Relaxed structures: Fm-3m Ca(100) on Im-3m Nb(110)

5 cells of Ca(100) on 10 of Nb(110), with [001] along [1-13]; the film is strained by +1.4% and −1.9% in the plane and +0.3% along its normal. The learned potential PET-MAD placed the film on the substrate, for up to three pairs of terminations. DFT then relaxed up to 6 Å on each side of the interface, with the rest of the substrate held and the rest of the film rigid, and the same atoms of each slab alone.

The interface (Ca25Nb50), relaxed in r2SCAN+rVV10:
75
Lattice="0.951 5.3795 0 -14.2645 0 0 0 0 38.4" pbc="T T F"
Nb -12.365 2.686 7.638
Nb -9.512 2.686 7.638
Nb -6.659 2.686 7.638
Nb -3.806 2.686 7.638
Nb -0.953 2.686 7.638
Nb -10.463 5.376 7.638
Nb -7.61 5.376 7.638
Nb -4.757 5.376 7.638
Nb -1.904 5.376 7.638
Nb 0.949 5.376 7.638
Nb -13.316 1.343 9.864
Nb -10.463 1.343 9.864
Nb -7.61 1.343 9.864
Nb -4.757 1.343 9.864
Nb -1.904 1.343 9.864
Nb -11.414 4.033 9.864
Nb -8.561 4.033 9.864
Nb -5.708 4.033 9.864
Nb -2.855 4.033 9.864
Nb -0.002 4.033 9.864
Nb -11.412 0 12.211
Nb -8.559 0 12.211
Nb -5.706 0 12.211
Nb -2.853 0 12.211
Nb 0 0 12.211
Nb -12.363 2.69 12.211
Nb -9.51 2.69 12.211
Nb -6.657 2.69 12.211
Nb -3.804 2.69 12.211
Nb -0.951 2.69 12.211
Nb -10.457 1.33 14.525
Nb -7.613 1.345 14.526
Nb -4.755 1.341 14.502
Nb -1.897 1.348 14.526
Nb -13.312 1.365 14.519
Nb -11.407 4.037 14.515
Nb -8.556 4.028 14.526
Nb -5.718 4.027 14.509
Nb -2.841 4.038 14.51
Nb -0.004 4.045 14.521
Nb -0.014 0.096 16.741
Nb -3.795 2.65 16.696
Nb -4.759 5.375 16.687
Nb -9.494 2.61 16.782
Nb -12.372 2.758 16.762
Nb -10.446 5.301 16.802
Nb -6.664 2.741 16.872
Nb -0.953 2.726 16.875
Nb -1.897 5.335 16.892
Nb -7.609 5.378 16.859
Ca -6.329 0.426 19.657
Ca -11.813 1.486 19.66
Ca -3.059 2.568 19.669
Ca -8.616 3.663 19.697
Ca 0.194 4.691 19.681
Ca -9.061 0.955 22.563
Ca -0.314 2.027 22.558
Ca -5.827 3.106 22.554
Ca -11.346 4.18 22.569
Ca -2.596 5.255 22.552
Ca -6.304 0.415 25.345
Ca -11.82 1.491 25.345
Ca -3.071 2.567 25.345
Ca -8.587 3.642 25.345
Ca 0.162 4.718 25.345
Ca -9.061 0.949 28.115
Ca -0.312 2.025 28.115
Ca -5.828 3.101 28.115
Ca -11.344 4.177 28.115
Ca -2.595 5.253 28.115
Ca -6.3 0.407 30.809
Ca -11.815 1.483 30.809
Ca -3.066 2.558 30.809
Ca -8.582 3.634 30.809
Ca 0.167 4.71 30.809

The strained slab of Fm-3m Ca(100) alone (Ca25), relaxed in r2SCAN+rVV10:
25
Lattice="0.951 5.3795 0 -14.2645 0 0 0 0 24" pbc="T T F"
Ca -6.304 0.412 6.536
Ca -11.82 1.488 6.536
Ca -3.071 2.563 6.536
Ca -8.587 3.639 6.536
Ca 0.162 4.715 6.536
Ca -9.066 0.954 9.23
Ca -0.317 2.03 9.23
Ca -5.833 3.106 9.23
Ca -11.349 4.181 9.23
Ca -2.6 5.257 9.23
Ca -6.309 0.42 12
Ca -11.825 1.496 12
Ca -3.076 2.572 12
Ca -8.592 3.647 12
Ca 0.157 4.723 12
Ca -9.066 0.954 14.77
Ca -0.318 2.03 14.77
Ca -5.833 3.106 14.77
Ca -11.349 4.182 14.77
Ca -2.6 5.258 14.77
Ca -6.305 0.412 17.464
Ca -11.82 1.488 17.464
Ca -3.071 2.564 17.464
Ca -8.587 3.639 17.464
Ca 0.162 4.715 17.464
